Relaxed surfaces of Y3Sb2Te (P-3m1)

Miller indices refer to the conventional cell with roughly a = 4.4 Å, c = 10.8 Å. A slab's termination, or an adsorbate's site, needn't be the most stable one. Unless it was free, the lattice is the bulk crystal's, which may come from another functional.

A (10-12) slab (10 Sb, 5 Te and 15 Y atoms), relaxed in r2SCAN:
30
Lattice="4.3811 0 0 0 13.1602 0 0 0 27.8284" pbc="T T F"
Sb 0 0.024 7.57
Te 0 4.387 7.617
Sb 0 8.8 7.556
Y 2.191 2.095 7.902
Y 2.191 6.718 7.905
Y 2.191 10.976 7.861
Y 0 13.09 10.745
Sb 2.191 6.605 10.846
Y 0 8.798 10.797
Sb 2.191 10.98 10.833
Te 2.191 2.21 10.874
Y 0 4.491 10.869
Te 0 0.017 13.914
Sb 0 4.41 13.926
Y 2.191 6.597 13.914
Sb 0 8.783 13.903
Y 2.191 10.898 13.85
Y 2.191 2.296 13.978
Sb 2.191 2.214 16.995
Y 0 4.395 17.031
Sb 2.191 6.588 16.983
Y 0 8.703 16.959
Te 2.191 10.984 16.954
Y 0 0.104 17.084
Y 2.191 6.476 19.923
Y 2.191 11.099 19.926
Y 2.191 2.217 19.967
Te 0 8.806 20.211
Sb 0 0.009 20.258
Sb 0 4.394 20.272

A (10-13) slab (20 Sb, 10 Te and 30 Y atoms), relaxed in r2SCAN:
60
Lattice="8.7623 0 0 2.1906 15.6579 0 0 0 28.3271" pbc="T T F"
Te 8.764 4.014 7.567
Y 1.993 6.155 8.337
Y 6.77 6.154 8.336
Sb 4.382 8.043 8.348
Sb 8.762 8.295 8.417
Y 2.253 10.21 9.164
Y 6.51 10.213 9.165
Sb 4.379 12.41 9.237
Sb 8.765 12.365 9.244
Y 2.173 14.328 10.012
Y 6.589 14.313 10.023
Te 2.211 0.925 10.127
Te 6.552 0.935 10.123
Y 8.766 3.169 10.596
Y 4.378 3.044 10.933
Sb 2.216 5.223 11.135
Sb 6.547 5.22 11.134
Y 4.382 7.398 11.561
Y 8.762 7.431 11.553
Sb 2.197 9.532 12.065
Sb 6.566 9.533 12.065
Y 4.382 11.637 12.315
Y 8.762 11.641 12.304
Te 2.191 13.823 12.947
Te 6.572 13.826 12.959
Y 2.175 0.417 13.302
Y 6.587 0.414 13.303
Sb 8.762 2.497 13.669
Sb 4.382 2.469 13.802
Y 2.191 4.625 14.164
Y 6.572 4.625 14.164
Sb 8.762 6.782 14.525
Sb 4.381 6.754 14.658
Y 2.206 8.834 15.025
Y 6.557 8.836 15.024
Te 4.381 11.085 15.38
Te 8.762 11.082 15.368
Y 2.19 13.271 16.012
Y 6.572 13.267 16.023
Sb 4.375 15.376 16.262
Sb 8.768 15.376 16.262
Y 4.381 1.819 16.774
Y 8.761 1.852 16.767
Sb 2.165 4.028 17.192
Sb 6.596 4.03 17.193
Y 8.765 6.207 17.394
Y 4.377 6.081 17.731
Te 2.17 8.325 18.2
Te 6.592 8.316 18.204
Y 4.398 10.58 18.315
Y 8.745 10.595 18.304
Sb 2.193 12.498 19.09
Sb 6.569 12.543 19.083
Y 4.319 14.698 19.163
Y 8.824 14.695 19.162
Sb 4.382 0.956 19.91
Sb 8.761 1.207 19.979
Y 2.388 3.095 19.99
Y 6.373 3.097 19.991
Te 4.379 5.236 20.76
